Relaxed surfaces of Mg14Ag13 (Pm-3m)

Miller indices refer to the conventional cell with roughly a = 9.9 Å. A slab's termination, or an adsorbate's site, needn't be the most stable one. Unless it was free, the lattice is the bulk crystal's, which may come from another functional.

A (110) slab (52 Ag and 56 Mg atoms), relaxed in r2SCAN with the first 36 atoms held:
108
Lattice="9.9343 0 0 0 14.0492 0 0 0 26.1609" pbc="T T F"
Mg 1.657 0 11.936
Mg 4.967 0 11.936
Mg 8.277 0 11.936
Ag 0 2.321 11.936
Ag 3.332 2.313 11.936
Ag 6.603 2.313 11.936
Mg 1.714 4.6 11.936
Mg 8.22 4.6 11.936
Mg 4.967 4.699 11.936
Mg 0 7.025 11.936
Ag 3.236 7.025 11.936
Ag 6.698 7.025 11.936
Mg 4.967 9.35 11.936
Mg 1.714 9.449 11.936
Mg 8.22 9.449 11.936
Ag 0 11.728 11.936
Ag 3.332 11.736 11.936
Ag 6.603 11.736 11.936
Ag 3.332 0 14.249
Ag 6.603 0 14.249
Ag 0 4.736 14.225
Ag 0 9.313 14.225
Ag 0 0 14.258
Mg 1.644 2.35 14.286
Mg 4.967 2.34 14.277
Mg 8.29 2.35 14.286
Ag 3.326 4.673 14.288
Ag 6.609 4.673 14.288
Mg 4.967 7.025 14.261
Ag 3.326 9.376 14.288
Ag 6.609 9.376 14.288
Mg 1.644 11.699 14.286
Mg 4.967 11.709 14.277
Mg 8.29 11.699 14.286
Mg 1.714 7.025 14.361
Mg 8.22 7.025 14.361
Mg 1.648 0 7.203
Mg 4.967 0 7.207
Mg 8.286 0 7.203
Mg 4.967 4.642 7.177
Mg 1.656 4.689 7.219
Mg 8.279 4.689 7.219
Mg 1.656 9.36 7.219
Mg 4.967 9.407 7.177
Mg 8.279 9.36 7.219
Ag 3.404 7.025 7.326
Ag 6.53 7.025 7.326
Ag 0 2.345 7.386
Ag 3.292 2.332 7.391
Ag 6.642 2.332 7.391
Ag 0 7.025 7.357
Ag 0 11.704 7.386
Ag 3.292 11.717 7.391
Ag 6.642 11.717 7.391
Mg 1.728 7.025 9.523
Mg 8.206 7.025 9.523
Ag 0 0 9.589
Ag 3.301 0 9.583
Ag 6.633 0 9.583
Mg 4.967 2.329 9.621
Mg 1.649 2.351 9.63
Mg 8.285 2.351 9.63
Ag 0 4.739 9.641
Ag 3.34 4.673 9.572
Ag 6.594 4.673 9.572
Ag 0 9.311 9.641
Ag 3.34 9.377 9.572
Ag 6.594 9.377 9.572
Mg 1.649 11.698 9.63
Mg 4.967 11.72 9.621
Mg 8.285 11.698 9.63
Mg 4.967 7.025 9.655
Mg 1.644 0 16.55
Mg 8.29 0 16.55
Ag 3.304 2.332 16.621
Ag 6.63 2.332 16.621
Mg 1.661 4.685 16.581
Mg 4.967 4.658 16.559
Mg 8.273 4.685 16.581
Mg 1.661 9.364 16.581
Mg 4.967 9.392 16.559
Mg 8.273 9.364 16.581
Ag 3.304 11.717 16.621
Ag 6.63 11.717 16.621
Mg 4.967 0 16.651
Ag 0 2.331 16.673
Ag 0 7.025 16.669
Ag 3.363 7.025 16.67
Ag 6.571 7.025 16.67
Ag 0 11.719 16.673
Ag 0 4.736 18.808
Ag 3.391 4.711 18.822
Ag 6.543 4.711 18.822
Ag 0 9.314 18.808
Ag 3.391 9.338 18.822
Ag 6.543 9.338 18.822
Ag 3.131 0 18.863
Ag 6.804 0 18.863
Mg 4.967 2.28 18.997
Mg 1.71 2.487 19.016
Mg 8.224 2.487 19.016
Mg 1.684 7.025 19.025
Mg 8.25 7.025 19.025
Mg 1.71 11.562 19.016
Mg 8.224 11.562 19.016
Mg 4.967 11.769 18.997
Mg 4.967 7.025 19.096
Mg 0 0 19.209

A (110) slab (52 Ag and 56 Mg atoms), relaxed in r2SCAN:
108
Lattice="9.9343 0 0 0 14.0492 0 0 0 26.2739" pbc="T T F"
Mg 1.719 0 7.046
Mg 8.215 0 7.046
Mg 4.967 0 7.243
Mg 1.65 4.669 7.243
Mg 4.967 4.685 7.219
Mg 8.284 4.669 7.243
Mg 1.65 9.381 7.243
Mg 4.967 9.364 7.219
Mg 8.284 9.381 7.243
Ag 3.332 2.342 7.41
Ag 6.602 2.342 7.41
Ag 0 7.025 7.429
Ag 3.293 7.025 7.413
Ag 6.641 7.025 7.413
Ag 3.332 11.707 7.41
Ag 6.602 11.707 7.41
Ag 0 2.277 7.469
Ag 0 11.772 7.469
Mg 0 0 9.506
Ag 3.219 0 9.579
Ag 6.715 0 9.579
Ag 0 4.701 9.619
Ag 3.344 4.705 9.608
Ag 6.591 4.705 9.608
Mg 4.967 7.025 9.643
Ag 0 9.349 9.619
Ag 3.344 9.344 9.608
Ag 6.591 9.344 9.608
Mg 4.967 2.314 9.67
Mg 1.713 2.428 9.675
Mg 8.221 2.428 9.675
Mg 1.66 7.025 9.672
Mg 8.274 7.025 9.672
Mg 1.713 11.622 9.675
Mg 8.221 11.622 9.675
Mg 4.967 11.735 9.67
Mg 4.967 0 11.925
Ag 0 2.3 11.943
Ag 0 11.75 11.943
Mg 1.702 0 12.01
Mg 8.232 0 12.01
Ag 3.327 2.349 12.002
Ag 6.607 2.349 12.002
Mg 1.649 4.679 11.969
Mg 4.967 4.683 11.955
Mg 8.285 4.679 11.969
Ag 0 7.025 11.98
Ag 3.336 7.025 11.97
Ag 6.598 7.025 11.97
Mg 1.649 9.37 11.969
Mg 4.967 9.366 11.955
Mg 8.285 9.37 11.969
Ag 3.327 11.7 12.002
Ag 6.607 11.7 12.002
Ag 0 0 14.294
Ag 3.336 0 14.303
Ag 6.598 0 14.303
Mg 1.649 2.346 14.305
Mg 4.967 2.342 14.318
Mg 8.285 2.346 14.305
Ag 0 4.725 14.331
Ag 3.327 4.675 14.272
Ag 6.607 4.675 14.272
Mg 1.702 7.025 14.264
Mg 4.967 7.025 14.349
Mg 8.232 7.025 14.264
Ag 0 9.324 14.331
Ag 3.327 9.374 14.272
Ag 6.607 9.374 14.272
Mg 1.649 11.704 14.305
Mg 4.967 11.708 14.318
Mg 8.285 11.704 14.305
Mg 1.66 0 16.602
Mg 4.967 0 16.631
Mg 8.274 0 16.602
Mg 1.713 4.597 16.599
Mg 8.221 4.597 16.599
Mg 4.967 4.71 16.603
Mg 4.967 9.339 16.603
Mg 1.713 9.452 16.599
Mg 8.221 9.452 16.599
Ag 0 2.324 16.655
Ag 3.344 2.319 16.666
Ag 6.591 2.319 16.666
Ag 3.219 7.025 16.695
Ag 6.715 7.025 16.695
Ag 0 11.725 16.655
Ag 3.344 11.73 16.666
Ag 6.591 11.73 16.666
Mg 0 7.025 16.768
Ag 0 0 18.845
Ag 0 4.748 18.805
Ag 0 9.301 18.805
Ag 3.293 0 18.861
Ag 6.641 0 18.861
Ag 3.332 4.682 18.863
Ag 6.602 4.682 18.863
Ag 3.332 9.367 18.863
Ag 6.602 9.367 18.863
Mg 1.65 2.356 19.031
Mg 8.284 2.356 19.031
Mg 4.967 7.025 19.031
Mg 1.65 11.693 19.031
Mg 8.284 11.693 19.031
Mg 4.967 2.339 19.054
Mg 4.967 11.71 19.054
Mg 1.719 7.025 19.227
Mg 8.215 7.025 19.227

A (100) slab (52 Ag and 56 Mg atoms), relaxed in r2SCAN with the first 54 atoms held:
108
Lattice="9.9343 0 0 0 9.9343 0 0 0 32.6244" pbc="T T F"
Mg 1.644 1.644 12.167
Mg 8.29 1.644 12.167
Mg 4.967 1.657 12.167
Mg 1.657 4.967 12.167
Mg 4.967 4.967 12.167
Mg 8.277 4.967 12.167
Mg 1.644 8.29 12.167
Mg 4.967 8.277 12.167
Mg 8.29 8.29 12.167
Ag 3.326 0 13.809
Ag 6.609 0 13.809
Ag 0 3.326 13.809
Ag 3.332 3.332 13.803
Ag 6.603 3.332 13.803
Ag 0 6.609 13.809
Ag 3.332 6.603 13.803
Ag 6.603 6.603 13.803
Ag 0 0 13.898
Mg 1.714 1.714 15.42
Mg 8.22 1.714 15.42
Mg 1.714 8.22 15.42
Mg 8.22 8.22 15.42
Mg 4.967 1.644 15.49
Mg 1.644 4.967 15.49
Mg 4.967 4.967 15.477
Mg 8.29 4.967 15.49
Mg 4.967 8.29 15.49
Mg 0 0 17.134
Ag 3.236 0 17.134
Ag 6.698 0 17.134
Ag 0 3.236 17.134
Ag 3.326 3.326 17.134
Ag 6.609 3.326 17.134
Ag 3.326 6.609 17.134
Ag 6.609 6.609 17.134
Ag 0 6.698 17.134
Mg 4.967 1.644 18.778
Mg 1.714 1.714 18.849
Mg 8.22 1.714 18.849
Mg 1.644 4.967 18.778
Mg 4.967 4.967 18.792
Mg 8.29 4.967 18.778
Mg 1.714 8.22 18.849
Mg 8.22 8.22 18.849
Mg 4.967 8.29 18.778
Ag 0 0 20.37
Ag 3.326 0 20.46
Ag 6.609 0 20.46
Ag 0 3.326 20.46
Ag 3.332 3.332 20.466
Ag 6.603 3.332 20.466
Ag 0 6.609 20.46
Ag 3.332 6.603 20.466
Ag 6.603 6.603 20.466
Mg 0 0 6.908
Ag 3.157 0 7.298
Ag 6.778 0 7.298
Ag 0 3.157 7.298
Ag 3.186 3.186 7.291
Ag 6.749 3.186 7.291
Ag 3.186 6.749 7.291
Ag 6.749 6.749 7.291
Ag 0 6.778 7.298
Mg 4.967 4.967 8.658
Mg 4.967 1.625 8.79
Mg 1.625 4.967 8.79
Mg 8.309 4.967 8.79
Mg 4.967 8.309 8.79
Mg 1.641 1.641 8.949
Mg 8.294 1.641 8.949
Mg 1.641 8.294 8.949
Mg 8.294 8.294 8.949
Ag 3.346 3.346 10.51
Ag 6.588 3.346 10.51
Ag 3.346 6.588 10.51
Ag 6.588 6.588 10.51
Ag 0 0 10.567
Ag 3.345 0 10.563
Ag 6.589 0 10.563
Ag 0 3.345 10.563
Ag 0 6.589 10.563
Mg 1.648 1.648 22.087
Mg 8.286 1.648 22.087
Mg 4.967 1.656 22.096
Mg 1.656 4.967 22.096
Mg 4.967 4.967 22.119
Mg 8.278 4.967 22.096
Mg 1.648 8.286 22.087
Mg 4.967 8.278 22.096
Mg 8.286 8.286 22.087
Ag 0 0 23.795
Ag 3.303 0 23.793
Ag 6.632 0 23.793
Ag 0 3.303 23.793
Ag 3.304 3.304 23.799
Ag 6.63 3.304 23.799
Ag 0 6.632 23.793
Ag 3.304 6.63 23.799
Ag 6.63 6.63 23.799
Mg 1.653 1.653 25.335
Mg 4.967 1.651 25.323
Mg 8.282 1.653 25.335
Mg 1.651 4.967 25.323
Mg 4.967 4.967 25.319
Mg 8.283 4.967 25.323
Mg 1.653 8.282 25.335
Mg 4.967 8.283 25.323
Mg 8.282 8.282 25.335

A (111) slab (52 Ag and 56 Mg atoms), relaxed in r2SCAN with the first 37 atoms held:
108
Lattice="14.0492 0 0 7.0246 12.167 0 0 0 24.9491" pbc="T T F"
Mg 7.025 4.056 10.204
Ag 14.049 5.44 11.047
Ag 11.736 9.447 11.047
Ag 16.362 9.447 11.047
Ag 2.288 1.321 11.102
Ag 7.025 1.34 11.075
Ag 11.761 1.321 11.102
Ag 4.673 5.413 11.075
Ag 9.376 5.413 11.075
Ag 7.025 9.525 11.102
Mg 4.675 2.699 12.001
Mg 9.374 2.699 12.001
Mg 14.049 2.8 11.981
Mg 7.025 6.769 12.001
Mg 11.709 6.76 12.014
Mg 16.39 6.76 12.014
Mg 9.449 10.767 11.981
Mg 14.049 10.814 12.014
Mg 18.649 10.767 11.981
Ag 14.049 8.111 12.936
Mg 0 0 12.97
Ag 4.703 0 12.97
Ag 9.346 0 12.97
Ag 2.352 4.073 12.97
Ag 7.025 4.056 13.005
Ag 11.698 4.073 12.97
Ag 4.673 8.094 12.97
Ag 9.376 8.094 12.97
Mg 7.025 1.353 13.927
Mg 4.684 5.407 13.927
Mg 9.365 5.407 13.927
Mg 14.049 5.398 13.94
Mg 11.699 9.468 13.94
Mg 16.399 9.468 13.94
Mg 2.425 1.4 13.96
Mg 11.625 1.4 13.96
Mg 7.025 9.367 13.96
Mg 7.025 4.056 7.294
Ag 0 0 7.493
Ag 11.718 4.047 7.563
Ag 16.38 4.047 7.563
Ag 9.364 8.125 7.563
Ag 14.049 8.111 7.562
Ag 18.735 8.125 7.563
Ag 11.695 12.162 7.563
Ag 16.404 12.162 7.563
Mg 2.351 1.357 8.219
Mg 11.699 1.357 8.219
Mg 14.049 5.407 8.18
Mg 7.025 9.453 8.219
Mg 11.707 9.464 8.18
Mg 16.391 9.464 8.18
Mg 7.025 1.237 8.265
Mg 4.583 5.465 8.265
Mg 9.466 5.465 8.265
Ag 4.75 2.742 8.849
Ag 9.299 2.742 8.849
Ag 7.025 6.682 8.849
Ag 14.049 2.71 8.922
Ag 9.372 10.812 8.922
Ag 18.727 10.812 8.922
Ag 11.754 6.786 9.003
Ag 16.344 6.786 9.003
Ag 14.049 10.762 9.003
Mg 0 0 10.092
Mg 4.672 0.016 10.2
Mg 9.377 0.016 10.2
Mg 2.35 4.038 10.2
Mg 11.699 4.038 10.2
Mg 4.702 8.113 10.2
Mg 9.347 8.113 10.2
Mg 14.049 8.111 10.196
Ag 14.049 2.635 14.775
Ag 4.724 2.727 14.829
Ag 9.325 2.727 14.829
Ag 7.025 6.712 14.829
Ag 11.706 6.758 14.813
Ag 16.393 6.758 14.813
Ag 9.306 10.85 14.775
Ag 14.049 10.817 14.813
Ag 18.792 10.85 14.775
Mg 7.025 4.056 15.942
Mg 11.713 4.055 15.894
Mg 16.386 4.055 15.894
Mg 9.368 8.116 15.894
Mg 14.049 8.111 15.873
Mg 18.73 8.116 15.894
Mg 11.705 12.163 15.894
Mg 16.394 12.163 15.894
Mg 0 0 16.032
Ag 2.341 1.351 16.747
Ag 7.025 1.352 16.725
Ag 11.708 1.351 16.747
Ag 4.683 5.407 16.725
Ag 9.366 5.407 16.725
Ag 14.049 5.424 16.722
Ag 7.025 9.464 16.747
Ag 11.722 9.455 16.722
Ag 16.376 9.455 16.722
Mg 4.669 2.696 17.605
Mg 9.38 2.696 17.605
Mg 14.049 2.745 17.589
Mg 7.025 6.776 17.605
Mg 11.706 6.758 17.598
Mg 16.393 6.758 17.598
Mg 9.402 10.794 17.589
Mg 14.049 10.818 17.598
Mg 18.697 10.794 17.589
